Relaxed structures from a DFT study of the etch step (*N)2(*NH)TiF + HF(g) → (*N)2TiF2···*NH2 (HF adding across the Ti-N back bond (to *NH); Ti in place of the reacting Si atom) on β-Si3N4(0001) with 6.0 NH2 and 6.0 NH per nm²

They can include metastable forms, forms that only their symmetry keeps from distorting, and reference structures, such as a clean host or a free molecule. Many lattices were held, and may come from another functional. Learned potentials proposed many of the starting structures, and made any amorphous part.

A slab (2 F, 44 H, 68 N, 44 Si and 1 Ti atoms), relaxed in r2SCAN+rVV10 with the first 60 atoms held:
159
Lattice="13.1581 0 0 -6.5791 11.3953 0 0 0 25" pbc="T T F"
H 10.907 0.976 6
H 6.859 1.361 6
H 1.971 1.461 6
H 4.328 4.775 6
H 0.28 5.159 6
H 8.55 5.26 6
H -2.251 8.573 6
H 6.859 8.958 6
H 1.971 9.058 6
H 4.546 1.866 6.36
H -0.657 2.727 6.36
H 9.269 3.005 6.359
H -2.033 5.664 6.36
H 5.922 6.525 6.36
H 2.689 6.803 6.359
H 4.546 9.463 6.36
H -0.657 10.323 6.36
H -3.89 10.602 6.359
N 8.772 0 7.197
Si 10.487 0.212 7.197
Si 7.731 1.379 7.197
Si 1.52 2.207 7.197
N -0.203 2.392 7.197
N 4.609 2.426 7.197
N 8.752 2.779 7.197
N 2.193 3.798 7.197
Si 3.908 4.011 7.197
Si 1.152 5.177 7.197
Si 8.099 6.006 7.197
N -1.97 6.225 7.197
N 6.376 6.191 7.197
N 2.173 6.577 7.197
N -4.386 7.597 7.197
Si -2.672 7.809 7.197
Si 7.731 8.975 7.197
Si 1.52 9.804 7.197
N -0.203 9.989 7.197
N 4.609 10.023 7.197
N -4.406 10.375 7.197
N 4.386 0 8.649
N 10.985 1.02 8.649
N 1.97 1.372 8.649
N 6.783 1.406 8.649
Si 5.059 1.591 8.649
Si -1.152 2.42 8.649
Si 9.251 3.586 8.649
N -2.193 3.799 8.649
N 4.406 4.818 8.649
N 0.203 5.205 8.649
N 8.549 5.171 8.649
Si -1.52 5.389 8.649
Si 5.427 6.218 8.649
Si 2.672 7.384 8.649
N 4.386 7.597 8.649
N -2.173 8.617 8.649
N 1.97 8.969 8.649
N 6.782 9.003 8.649
Si 5.059 9.188 8.649
Si -1.152 10.017 8.649
Si -3.908 11.183 8.649
N 8.773 0.011 10.138
Si 10.495 0.207 10.105
Si 7.731 1.399 10.109
Si 1.51 2.215 10.093
N -0.217 2.394 10.103
N 4.611 2.411 10.098
N 8.761 2.797 10.101
N 2.195 3.805 10.132
Si 3.914 4.001 10.105
Si 1.159 5.193 10.106
Si 8.086 6.001 10.104
N -1.958 6.213 10.093
N 6.361 6.185 10.094
N 2.181 6.596 10.098
N 8.771 7.587 10.126
Si -2.668 7.795 10.099
Si 7.736 8.968 10.097
Si 1.511 9.812 10.1
N -0.212 9.986 10.091
N 4.616 10.014 10.094
N -4.381 10.347 10.074
N 1.989 1.328 11.468
Si -3.898 11.158 11.518
N 11 1.008 11.571
N 6.777 1.425 11.565
Si 5.051 1.565 11.55
Si -1.143 2.416 11.579
Si 9.258 3.614 11.557
N 4.419 4.792 11.566
N 0.221 5.227 11.564
N 8.545 5.187 11.56
Si -1.5 5.397 11.558
Si 5.421 6.205 11.558
Si 2.667 7.414 11.555
N 4.388 7.594 11.641
N -2.171 8.599 11.55
N 1.957 8.987 11.555
N 6.796 9.022 11.552
Si 5.077 9.181 11.551
Si -1.154 9.99 11.551
N -2.186 11.368 11.631
N -2.179 3.806 11.652
N 4.417 2.397 12.921
N 8.744 2.735 12.919
N 6.431 6.223 12.932
N -2.015 6.267 12.934
N -0.159 10.008 12.938
N 4.542 10.036 12.932
N -4.456 10.394 12.945
Si 10.455 0.209 13.002
Si 7.716 1.383 13.025
N -0.155 2.397 12.997
Si 3.907 4.042 13.042
Si 1.135 5.205 13.037
Si 8.126 6.027 13.025
N 2.159 6.575 12.951
Si -2.68 7.84 13.023
Si 7.718 8.988 13.024
Si 1.532 9.809 13.023
N 8.757 0.01 13.177
Ti 1.713 2.062 13.191
N 2.21 3.886 13.228
N -4.385 7.628 13.167
H -0.427 3.159 13.633
H -2.428 5.632 13.619
H 2.915 6.529 13.635
H 6.089 6.894 13.622
H 4.122 9.394 13.607
H -0.531 10.645 13.641
H -3.769 10.439 13.696
H 4.506 1.856 13.775
H 9.289 2.917 13.755
N 6.722 1.372 14.444
H 11.945 1.378 14.351
N 4.439 4.866 14.45
N 0.124 5.105 14.429
N 8.694 5.244 14.445
N -2.244 8.734 14.429
N 6.714 8.885 14.424
N 2.1 9.006 14.443
N 11.015 0.975 14.5
H 6.253 2.253 14.627
H 5.415 5.101 14.558
H -0.566 5.825 14.586
H 1.783 8.059 14.6
H -1.266 8.902 14.617
H 6.063 9.644 14.569
H 8.441 4.312 14.738
F 2.17 1.336 14.793
H 11.115 0.246 15.205
H 10.137 1.881 15.209
H 8.837 5.84 15.248
H 7.294 1.168 15.259
H 4.008 4.576 15.317
H 0.591 4.831 15.283
H -2.75 8.496 15.271
H 7.218 8.677 15.277
H 2.025 9.563 15.285
F 9.465 2.481 15.718

A slab (2 F, 44 H, 68 N, 44 Si and 1 Ti atoms), relaxed in r2SCAN+rVV10 with the first 60 atoms held:
159
Lattice="13.1581 0 0 -6.5791 11.3953 0 0 0 25" pbc="T T F"
H 10.907 0.976 6
H 6.859 1.361 6
H 1.971 1.461 6
H 4.328 4.775 6
H 0.28 5.159 6
H 8.55 5.26 6
H -2.251 8.573 6
H 6.859 8.958 6
H 1.971 9.058 6
H 4.546 1.866 6.36
H -0.657 2.727 6.36
H 9.269 3.005 6.359
H -2.033 5.664 6.36
H 5.922 6.525 6.36
H 2.689 6.803 6.359
H 4.546 9.463 6.36
H -0.657 10.323 6.36
H -3.89 10.602 6.359
N 8.772 0 7.197
Si 10.487 0.212 7.197
Si 7.731 1.379 7.197
Si 1.52 2.207 7.197
N -0.203 2.392 7.197
N 4.609 2.426 7.197
N 8.752 2.779 7.197
N 2.193 3.798 7.197
Si 3.908 4.011 7.197
Si 1.152 5.177 7.197
Si 8.099 6.006 7.197
N -1.97 6.225 7.197
N 6.376 6.191 7.197
N 2.173 6.577 7.197
N -4.386 7.597 7.197
Si -2.672 7.809 7.197
Si 7.731 8.975 7.197
Si 1.52 9.804 7.197
N -0.203 9.989 7.197
N 4.609 10.023 7.197
N -4.406 10.375 7.197
N 4.386 0 8.649
N 10.985 1.02 8.649
N 1.97 1.372 8.649
N 6.783 1.406 8.649
Si 5.059 1.591 8.649
Si -1.152 2.42 8.649
Si 9.251 3.586 8.649
N -2.193 3.799 8.649
N 4.406 4.818 8.649
N 0.203 5.205 8.649
N 8.549 5.171 8.649
Si -1.52 5.389 8.649
Si 5.427 6.218 8.649
Si 2.672 7.384 8.649
N 4.386 7.597 8.649
N -2.173 8.617 8.649
N 1.97 8.969 8.649
N 6.782 9.003 8.649
Si 5.059 9.188 8.649
Si -1.152 10.017 8.649
Si -3.908 11.183 8.649
N 8.769 0.013 10.138
Si 10.491 0.205 10.098
Si 7.73 1.402 10.109
Si 1.513 2.215 10.092
N -0.216 2.39 10.102
N 4.615 2.41 10.101
N 8.757 2.8 10.103
N 2.194 3.805 10.127
Si 3.912 4 10.104
Si 1.158 5.192 10.111
Si 8.086 6.001 10.107
N -1.957 6.212 10.095
N 6.36 6.185 10.092
N 2.177 6.599 10.096
N 8.772 7.587 10.122
Si -2.668 7.793 10.1
Si 7.738 8.969 10.096
Si 1.509 9.813 10.098
N -0.214 9.984 10.092
N 4.617 10.016 10.093
N -4.379 10.347 10.076
N 1.994 1.332 11.468
Si 2.669 7.419 11.548
Si 5.083 9.182 11.548
Si -3.898 11.16 11.521
N 10.988 1.01 11.561
N 6.783 1.427 11.572
Si 5.054 1.568 11.556
Si -1.147 2.413 11.571
Si 9.252 3.622 11.558
N -2.182 3.801 11.643
N 4.41 4.795 11.563
N 0.225 5.222 11.573
N 8.54 5.193 11.567
Si -1.493 5.388 11.556
Si 5.413 6.205 11.551
N 4.388 7.601 11.633
N -2.168 8.59 11.556
N 1.963 8.997 11.555
N 6.8 9.024 11.551
Si -1.155 9.985 11.553
N -2.184 11.368 11.638
N 4.428 2.409 12.923
N 8.75 2.739 12.931
N 6.416 6.222 12.922
N -2.025 6.253 12.932
N 2.158 6.586 12.937
N -0.153 10.005 12.938
N 4.557 10.045 12.931
N -4.461 10.396 12.948
Si 10.459 0.209 12.986
Si 7.725 1.385 13.029
N -0.165 2.37 12.989
Si 3.899 4.05 13.045
Si 8.104 6.038 13.038
Si -2.685 7.829 13.027
Si 7.717 8.987 13.028
Si 1.537 9.804 13.027
Si 1.142 5.219 13.062
N 8.764 0.012 13.202
Ti 1.701 2.066 13.191
N 2.201 3.882 13.22
N -4.385 7.628 13.156
H 2.889 6.572 13.646
H 6.058 6.863 13.629
H 4.161 9.405 13.621
H -0.546 10.617 13.65
H -0.586 2.968 13.703
H 9.34 2.953 13.732
H -2.262 5.599 13.673
H -3.783 10.452 13.706
H 4.51 1.871 13.78
N 6.732 1.373 14.45
N -2.237 8.706 14.439
N 6.723 8.869 14.429
N 2.096 8.996 14.448
H 12.053 0.889 14.547
N 11.038 0.978 14.493
N 4.417 4.87 14.454
N 0.283 5.321 14.537
N 8.409 5.267 14.54
H 8.11 4.305 14.622
H 5.383 5.115 14.614
H -0.477 5.981 14.605
H 1.772 8.052 14.612
H -1.258 8.849 14.639
H 6.263 2.235 14.699
H 6.097 9.628 14.651
F 2.139 1.339 14.799
H 10.882 2.331 14.786
F 10.823 3.369 15.003
H 9.289 5.367 15.025
H 0.094 4.505 15.099
H 10.638 0.469 15.279
H 7.188 0.992 15.269
H 3.904 4.677 15.303
H -2.761 8.48 15.273
H 7.192 8.517 15.253
H 2.033 9.551 15.292

A slab (2 F, 44 H, 68 N, 44 Si and 1 Ti atoms), relaxed in r2SCAN+rVV10 with the first 60 atoms held:
159
Lattice="13.1581 0 0 -6.5791 11.3953 0 0 0 25" pbc="T T F"
H 10.907 0.976 6
H 6.859 1.361 6
H 1.971 1.461 6
H 4.328 4.775 6
H 0.28 5.159 6
H 8.55 5.26 6
H -2.251 8.573 6
H 6.859 8.958 6
H 1.971 9.058 6
H 4.546 1.866 6.36
H -0.657 2.727 6.36
H 9.269 3.005 6.359
H -2.033 5.664 6.36
H 5.922 6.525 6.36
H 2.689 6.803 6.359
H 4.546 9.463 6.36
H -0.657 10.323 6.36
H -3.89 10.602 6.359
N 8.772 0 7.197
Si 10.487 0.212 7.197
Si 7.731 1.379 7.197
Si 1.52 2.207 7.197
N -0.203 2.392 7.197
N 4.609 2.426 7.197
N 8.752 2.779 7.197
N 2.193 3.798 7.197
Si 3.908 4.011 7.197
Si 1.152 5.177 7.197
Si 8.099 6.006 7.197
N -1.97 6.225 7.197
N 6.376 6.191 7.197
N 2.173 6.577 7.197
N -4.386 7.597 7.197
Si -2.672 7.809 7.197
Si 7.731 8.975 7.197
Si 1.52 9.804 7.197
N -0.203 9.989 7.197
N 4.609 10.023 7.197
N -4.406 10.375 7.197
N 4.386 0 8.649
N 10.985 1.02 8.649
N 1.97 1.372 8.649
N 6.783 1.406 8.649
Si 5.059 1.591 8.649
Si -1.152 2.42 8.649
Si 9.251 3.586 8.649
N -2.193 3.799 8.649
N 4.406 4.818 8.649
N 0.203 5.205 8.649
N 8.549 5.171 8.649
Si -1.52 5.389 8.649
Si 5.427 6.218 8.649
Si 2.672 7.384 8.649
N 4.386 7.597 8.649
N -2.173 8.617 8.649
N 1.97 8.969 8.649
N 6.782 9.003 8.649
Si 5.059 9.188 8.649
Si -1.152 10.017 8.649
Si -3.908 11.183 8.649
N 8.773 0.014 10.132
Si 10.495 0.21 10.104
Si 7.725 1.397 10.112
Si 1.513 2.216 10.095
N -0.216 2.395 10.103
N 4.606 2.412 10.097
N 8.755 2.797 10.105
N 2.194 3.807 10.129
Si 3.913 4.004 10.102
Si 1.159 5.193 10.106
Si 8.087 5.999 10.105
N -1.96 6.21 10.095
N 6.362 6.188 10.093
N 2.179 6.598 10.098
N 8.771 7.585 10.125
Si -2.67 7.794 10.098
Si 7.735 8.967 10.095
Si 1.518 9.813 10.097
N -0.207 9.984 10.091
N 4.619 10.017 10.095
N -4.384 10.345 10.073
N 2.006 1.334 11.469
N 1.974 8.994 11.549
Si -1.156 9.99 11.541
Si -3.896 11.16 11.513
N 11.002 1.011 11.568
N 6.766 1.41 11.567
Si 5.035 1.569 11.555
Si -1.133 2.415 11.584
Si 9.249 3.607 11.567
N 4.409 4.811 11.555
N 0.218 5.226 11.562
N 8.548 5.188 11.563
Si -1.502 5.389 11.559
Si 5.421 6.211 11.554
Si 2.67 7.415 11.554
N 4.39 7.6 11.643
N -2.18 8.601 11.551
N 6.799 9.022 11.553
Si 5.08 9.185 11.552
N -2.188 11.363 11.614
N -2.184 3.798 11.666
N 4.4 2.387 12.938
N 8.715 2.735 12.936
N 6.434 6.227 12.927
N -2.009 6.264 12.938
N -0.154 9.984 12.922
N 4.56 10.042 12.94
N -4.455 10.395 12.942
Si 10.457 0.209 12.994
Si 7.705 1.364 13.027
N -0.131 2.389 12.989
Si 3.914 4.042 13.029
Si 1.137 5.205 13.033
Si 8.126 6.031 13.024
N 2.153 6.583 12.953
Si -2.681 7.831 13.017
Si 7.718 8.992 13.025
Si 1.536 9.802 13.019
N 8.763 -0.001 13.143
Ti 1.75 2.061 13.204
N 2.217 3.892 13.22
N -4.384 7.634 13.166
H -0.401 3.149 13.629
H -2.435 5.632 13.618
H 2.914 6.525 13.631
H 6.077 6.875 13.63
H 4.145 9.399 13.615
H -3.827 10.53 13.729
H 4.959 2.102 13.755
H 9.287 2.899 13.758
H -0.699 10.132 13.762
H 11.929 1.399 14.343
N 6.712 1.485 14.448
N 4.45 4.869 14.437
N 0.132 5.092 14.428
N 8.703 5.259 14.446
N 6.726 8.895 14.432
N 11 0.992 14.495
H 5.441 5.045 14.541
N -2.19 8.679 14.455
N 2.078 9.015 14.454
H -0.582 5.787 14.588
H 1.798 8.06 14.624
H 6.087 9.661 14.593
H 8.471 4.323 14.74
F 2.08 1.306 14.822
H -1.254 8.486 14.789
H 6.433 0.605 14.864
H 11.107 0.268 15.203
H 10.131 1.89 15.186
H 7.192 2.019 15.168
H 8.85 5.859 15.245
H -2.843 8.581 15.222
H 4.046 4.511 15.293
H 0.597 4.812 15.281
H 7.222 8.653 15.28
H 2.058 9.58 15.293
F 9.461 2.515 15.693

A slab (2 F, 44 H, 68 N, 44 Si and 1 Ti atoms), relaxed in r2SCAN+rVV10 with the first 60 atoms held:
159
Lattice="13.1581 0 0 -6.5791 11.3953 0 0 0 25" pbc="T T F"
H 10.907 0.976 6
H 6.859 1.361 6
H 1.971 1.461 6
H 4.328 4.775 6
H 0.28 5.159 6
H 8.55 5.26 6
H -2.251 8.573 6
H 6.859 8.958 6
H 1.971 9.058 6
H 4.546 1.866 6.36
H -0.657 2.727 6.36
H 9.269 3.005 6.359
H -2.033 5.664 6.36
H 5.922 6.525 6.36
H 2.689 6.803 6.359
H 4.546 9.463 6.36
H -0.657 10.323 6.36
H -3.89 10.602 6.359
N 8.772 0 7.197
Si 10.487 0.212 7.197
Si 7.731 1.379 7.197
Si 1.52 2.207 7.197
N -0.203 2.392 7.197
N 4.609 2.426 7.197
N 8.752 2.779 7.197
N 2.193 3.798 7.197
Si 3.908 4.011 7.197
Si 1.152 5.177 7.197
Si 8.099 6.006 7.197
N -1.97 6.225 7.197
N 6.376 6.191 7.197
N 2.173 6.577 7.197
N -4.386 7.597 7.197
Si -2.672 7.809 7.197
Si 7.731 8.975 7.197
Si 1.52 9.804 7.197
N -0.203 9.989 7.197
N 4.609 10.023 7.197
N -4.406 10.375 7.197
N 4.386 0 8.649
N 10.985 1.02 8.649
N 1.97 1.372 8.649
N 6.783 1.406 8.649
Si 5.059 1.591 8.649
Si -1.152 2.42 8.649
Si 9.251 3.586 8.649
N -2.193 3.799 8.649
N 4.406 4.818 8.649
N 0.203 5.205 8.649
N 8.549 5.171 8.649
Si -1.52 5.389 8.649
Si 5.427 6.218 8.649
Si 2.672 7.384 8.649
N 4.386 7.597 8.649
N -2.173 8.617 8.649
N 1.97 8.969 8.649
N 6.782 9.003 8.649
Si 5.059 9.188 8.649
Si -1.152 10.017 8.649
Si -3.908 11.183 8.649
N 8.768 0.013 10.135
Si 10.493 0.208 10.107
Si 7.732 1.403 10.109
Si 1.511 2.22 10.086
N -0.216 2.394 10.101
N 4.61 2.411 10.099
N 8.758 2.802 10.102
N 2.196 3.809 10.132
Si 3.915 4.003 10.105
Si 1.159 5.196 10.108
Si 8.084 5.998 10.103
N -1.959 6.209 10.097
N 6.359 6.187 10.096
N 2.181 6.597 10.1
N 8.771 7.583 10.128
Si -2.668 7.792 10.099
Si 7.735 8.967 10.098
Si 1.514 9.813 10.099
N -0.21 9.983 10.089
N 4.615 10.015 10.094
N -4.378 10.343 10.073
N 2.007 1.331 11.452
Si 5.049 1.565 11.55
N -2.172 8.599 11.55
Si -1.147 9.984 11.547
Si -3.888 11.158 11.51
N 10.987 1.01 11.562
N 6.777 1.444 11.57
Si -1.143 2.4 11.577
Si 9.258 3.61 11.565
N 4.423 4.795 11.569
N 0.219 5.221 11.565
N 8.539 5.183 11.563
Si -1.5 5.389 11.564
Si 5.418 6.214 11.56
Si 2.668 7.416 11.558
N 4.389 7.604 11.648
N 1.962 8.991 11.554
N 6.801 9.029 11.555
Si 5.079 9.195 11.558
N -2.178 11.363 11.627
N -2.177 3.796 11.665
N 4.394 2.382 12.923
N 8.753 2.741 12.949
N 6.431 6.246 12.935
N -2.019 6.266 12.937
N 2.152 6.567 12.947
N -0.148 10.002 12.932
N 4.576 10.07 12.935
Si 10.477 0.236 13.031
Si 7.726 1.379 13.02
N -0.115 2.351 12.965
Si 3.906 4.038 13.041
Si 1.13 5.194 13.041
Si 8.127 6.045 13.014
Si -2.68 7.84 13.022
Si 7.716 9.01 13.031
Si 1.548 9.812 13.024
N -4.45 10.419 12.953
N 8.762 0.013 13.177
Ti 1.733 2.045 13.173
N 2.21 3.876 13.228
N -4.387 7.643 13.167
H 9.522 2.677 13.621
H -2.421 5.636 13.631
H 2.894 6.546 13.645
H 6.092 6.937 13.607
H -0.546 10.61 13.644
H -0.47 2.985 13.69
H 4.255 9.439 13.667
H -3.728 10.414 13.675
H 4.621 1.891 13.783
N 10.883 1.134 14.446
N 6.716 1.379 14.437
N 4.457 4.845 14.447
N 0.129 5.1 14.438
N 8.691 5.222 14.423
N -2.243 8.741 14.426
N 6.733 8.916 14.445
N 2.101 9.003 14.441
H 8.423 4.255 14.546
H 5.422 5.133 14.528
H -0.548 5.829 14.608
H 1.77 8.068 14.629
H -1.26 8.877 14.62
H 11.852 1.16 14.736
H 6.355 2.281 14.728
H 6.208 9.747 14.688
F 2.128 1.335 14.866
H 7.145 0.93 15.236
H 10.314 0.877 15.244
H 4.037 4.582 15.326
H 0.594 4.804 15.286
H 8.629 5.743 15.287
H -2.751 8.491 15.264
H 7.265 8.624 15.257
H 2.149 9.565 15.28
H 1.007 0.638 15.63
F 0.231 0.274 16.053

A slab (2 F, 44 H, 68 N, 44 Si and 1 Ti atoms), relaxed in r2SCAN+rVV10 with the first 60 atoms held:
159
Lattice="13.1581 0 0 -6.5791 11.3953 0 0 0 25" pbc="T T F"
H 10.907 0.976 6
H 6.859 1.361 6
H 1.971 1.461 6
H 4.328 4.775 6
H 0.28 5.159 6
H 8.55 5.26 6
H -2.251 8.573 6
H 6.859 8.958 6
H 1.971 9.058 6
H 4.546 1.866 6.36
H -0.657 2.727 6.36
H 9.269 3.005 6.359
H -2.033 5.664 6.36
H 5.922 6.525 6.36
H 2.689 6.803 6.359
H 4.546 9.463 6.36
H -0.657 10.323 6.36
H -3.89 10.602 6.359
N 8.772 0 7.197
Si 10.487 0.212 7.197
Si 7.731 1.379 7.197
Si 1.52 2.207 7.197
N -0.203 2.392 7.197
N 4.609 2.426 7.197
N 8.752 2.779 7.197
N 2.193 3.798 7.197
Si 3.908 4.011 7.197
Si 1.152 5.177 7.197
Si 8.099 6.006 7.197
N -1.97 6.225 7.197
N 6.376 6.191 7.197
N 2.173 6.577 7.197
N -4.386 7.597 7.197
Si -2.672 7.809 7.197
Si 7.731 8.975 7.197
Si 1.52 9.804 7.197
N -0.203 9.989 7.197
N 4.609 10.023 7.197
N -4.406 10.375 7.197
N 4.386 0 8.649
N 10.985 1.02 8.649
N 1.97 1.372 8.649
N 6.783 1.406 8.649
Si 5.059 1.591 8.649
Si -1.152 2.42 8.649
Si 9.251 3.586 8.649
N -2.193 3.799 8.649
N 4.406 4.818 8.649
N 0.203 5.205 8.649
N 8.549 5.171 8.649
Si -1.52 5.389 8.649
Si 5.427 6.218 8.649
Si 2.672 7.384 8.649
N 4.386 7.597 8.649
N -2.173 8.617 8.649
N 1.97 8.969 8.649
N 6.782 9.003 8.649
Si 5.059 9.188 8.649
Si -1.152 10.017 8.649
Si -3.908 11.183 8.649
Si 10.502 0.197 10.108
Si 7.744 1.382 10.096
Si 1.512 2.2 10.13
N -0.221 2.401 10.105
N 4.62 2.418 10.089
N 8.753 2.793 10.092
N 2.193 3.791 10.138
Si 3.911 4.001 10.104
Si 1.158 5.18 10.104
Si 8.075 6.007 10.099
N -1.95 6.226 10.088
N 6.352 6.185 10.098
N 2.173 6.587 10.093
N 8.77 7.589 10.126
Si -2.669 7.804 10.1
Si 7.739 8.977 10.1
Si 1.51 9.801 10.103
N -0.213 9.987 10.091
N 4.626 10.011 10.096
N -4.378 10.359 10.083
N 2.204 11.392 10.129
N 6.808 1.406 11.546
Si 5.092 1.593 11.541
Si -1.214 2.443 11.517
Si 9.218 3.62 11.545
Si -1.507 5.405 11.547
Si -3.889 11.172 11.532
N 4.402 0.005 11.631
N 11.001 1 11.579
N 1.938 1.325 11.555
N 10.93 3.83 11.601
N 4.377 4.81 11.561
N 0.214 5.182 11.564
N 8.508 5.187 11.56
Si 5.403 6.2 11.561
Si 2.668 7.394 11.554
N 4.385 7.597 11.64
N -2.176 8.61 11.552
N 1.951 8.966 11.555
N 6.806 9.023 11.558
Si 5.087 9.178 11.553
Si -1.157 10.005 11.552
N 4.626 2.487 12.904
N 8.748 2.727 12.926
N 6.408 6.23 12.944
N -2.027 6.265 12.925
N 2.18 6.503 12.93
N -0.159 10.002 12.936
N 4.577 10.041 12.93
Si 10.462 0.19 13.035
Si 7.721 1.36 13.015
N -0.305 2.533 13.011
Si 3.872 4.009 13.027
Si 1.168 5.132 13.024
Si 8.103 6.036 13.018
Si -2.686 7.842 13.023
Si 7.725 9 13.034
Si 1.534 9.794 13.02
N -4.413 10.377 12.95
N 2.163 3.737 13.246
N -4.392 7.623 13.176
N 2.181 11.39 13.163
Ti 1.671 1.848 13.397
H -0.402 3.47 13.431
H -2.435 5.632 13.614
H 2.933 6.468 13.62
H 6.061 6.908 13.624
H 4.228 9.405 13.647
H -0.519 10.656 13.63
H 4.384 1.867 13.674
H -0.858 1.983 13.679
H 9.447 2.806 13.659
H -3.726 10.421 13.701
N 6.752 1.3 14.437
N 4.317 4.908 14.434
N 0.122 5.091 14.399
N 8.666 5.192 14.423
N -2.237 8.718 14.433
N 6.731 8.921 14.444
N 2.1 8.97 14.422
N 10.95 0.972 14.496
H -0.531 5.85 14.534
F 0.596 0.883 14.613
F 2.996 1.357 14.599
H 8.266 4.278 14.589
H 5.297 5.123 14.561
H 1.791 8.022 14.585
H -1.261 8.907 14.607
H 6.183 9.753 14.624
H 6.126 2.058 14.667
H 11.843 0.735 14.921
H 10.24 1.143 15.192
H 7.185 0.907 15.26
H 3.895 4.568 15.289
H 0.544 4.782 15.263
H 8.636 5.75 15.268
H -2.739 8.491 15.279
H 7.27 8.694 15.272
H 2.131 9.512 15.274

A slab (2 F, 44 H, 68 N, 44 Si and 1 Ti atoms), relaxed in r2SCAN+rVV10 with the first 60 atoms held:
159
Lattice="13.1581 0 0 -6.5791 11.3953 0 0 0 25" pbc="T T F"
H 10.907 0.976 6
H 6.859 1.361 6
H 1.971 1.461 6
H 4.328 4.775 6
H 0.28 5.159 6
H 8.55 5.26 6
H -2.251 8.573 6
H 6.859 8.958 6
H 1.971 9.058 6
H 4.546 1.866 6.36
H -0.657 2.727 6.36
H 9.269 3.005 6.359
H -2.033 5.664 6.36
H 5.922 6.525 6.36
H 2.689 6.803 6.359
H 4.546 9.463 6.36
H -0.657 10.323 6.36
H -3.89 10.602 6.359
N 8.772 0 7.197
Si 10.487 0.212 7.197
Si 7.731 1.379 7.197
Si 1.52 2.207 7.197
N -0.203 2.392 7.197
N 4.609 2.426 7.197
N 8.752 2.779 7.197
N 2.193 3.798 7.197
Si 3.908 4.011 7.197
Si 1.152 5.177 7.197
Si 8.099 6.006 7.197
N -1.97 6.225 7.197
N 6.376 6.191 7.197
N 2.173 6.577 7.197
N -4.386 7.597 7.197
Si -2.672 7.809 7.197
Si 7.731 8.975 7.197
Si 1.52 9.804 7.197
N -0.203 9.989 7.197
N 4.609 10.023 7.197
N -4.406 10.375 7.197
N 4.386 0 8.649
N 10.985 1.02 8.649
N 1.97 1.372 8.649
N 6.783 1.406 8.649
Si 5.059 1.591 8.649
Si -1.152 2.42 8.649
Si 9.251 3.586 8.649
N -2.193 3.799 8.649
N 4.406 4.818 8.649
N 0.203 5.205 8.649
N 8.549 5.171 8.649
Si -1.52 5.389 8.649
Si 5.427 6.218 8.649
Si 2.672 7.384 8.649
N 4.386 7.597 8.649
N -2.173 8.617 8.649
N 1.97 8.969 8.649
N 6.782 9.003 8.649
Si 5.059 9.188 8.649
Si -1.152 10.017 8.649
Si -3.908 11.183 8.649
Si 10.502 0.197 10.108
Si 7.744 1.382 10.096
Si 1.512 2.2 10.13
N -0.221 2.401 10.105
N 4.62 2.418 10.089
N 8.752 2.793 10.092
N 2.193 3.791 10.138
Si 3.91 4.001 10.103
Si 1.158 5.18 10.104
Si 8.075 6.007 10.099
N -1.951 6.226 10.088
N 6.352 6.185 10.098
N 2.174 6.587 10.093
N 8.77 7.59 10.126
Si -2.669 7.803 10.1
Si 7.739 8.977 10.1
Si 1.51 9.801 10.102
N -0.213 9.987 10.091
N 4.626 10.011 10.096
N -4.378 10.359 10.083
N 2.204 11.392 10.13
N 6.808 1.405 11.546
Si 5.092 1.593 11.54
Si -1.214 2.443 11.517
Si 9.217 3.621 11.545
Si -1.506 5.405 11.547
Si -3.889 11.172 11.532
N 4.402 0.005 11.631
N 11 1.001 11.579
N 1.936 1.324 11.555
N 10.93 3.83 11.602
N 4.376 4.81 11.561
N 0.214 5.182 11.564
N 8.508 5.188 11.56
Si 5.403 6.2 11.561
Si 2.668 7.394 11.554
N 4.386 7.598 11.64
N -2.177 8.61 11.552
N 1.951 8.966 11.555
N 6.806 9.025 11.559
Si 5.086 9.178 11.553
Si -1.158 10.005 11.552
N 4.627 2.487 12.904
N 8.747 2.727 12.926
N 6.408 6.231 12.944
N -2.028 6.265 12.925
N 2.181 6.503 12.93
N -0.159 10.002 12.936
N 4.576 10.041 12.931
Si 10.461 0.19 13.035
Si 7.72 1.36 13.014
N -0.307 2.533 13.012
Si 3.871 4.008 13.026
Si 1.168 5.132 13.025
Si 8.103 6.037 13.017
Si -2.686 7.843 13.023
Si 7.725 9.001 13.034
Si 1.533 9.794 13.02
N -4.411 10.377 12.951
N 2.162 3.737 13.246
N -4.392 7.624 13.177
N 2.18 11.39 13.164
Ti 1.67 1.847 13.398
H -0.402 3.471 13.43
H -2.431 5.631 13.615
H 2.935 6.466 13.619
H 6.062 6.91 13.623
H 4.223 9.405 13.646
H -0.519 10.657 13.63
H 4.383 1.867 13.673
H -0.865 1.985 13.679
H 9.441 2.814 13.661
H -3.719 10.414 13.699
N 6.75 1.302 14.436
N 4.317 4.907 14.433
N 0.123 5.095 14.399
N 8.664 5.191 14.423
N -2.237 8.719 14.432
N 6.73 8.922 14.444
N 2.1 8.969 14.421
N 10.953 0.971 14.496
H -0.53 5.855 14.532
F 0.596 0.882 14.614
F 2.994 1.366 14.603
H 8.255 4.28 14.589
H 5.297 5.124 14.558
H 1.794 8.019 14.581
H -1.261 8.908 14.606
H 6.177 9.751 14.62
H 6.123 2.061 14.66
H 11.844 0.73 14.921
H 10.245 1.157 15.19
H 7.189 0.922 15.263
H 3.896 4.568 15.289
H 0.545 4.788 15.265
H 8.637 5.749 15.267
H -2.737 8.49 15.279
H 7.269 8.701 15.273
H 2.129 9.509 15.274
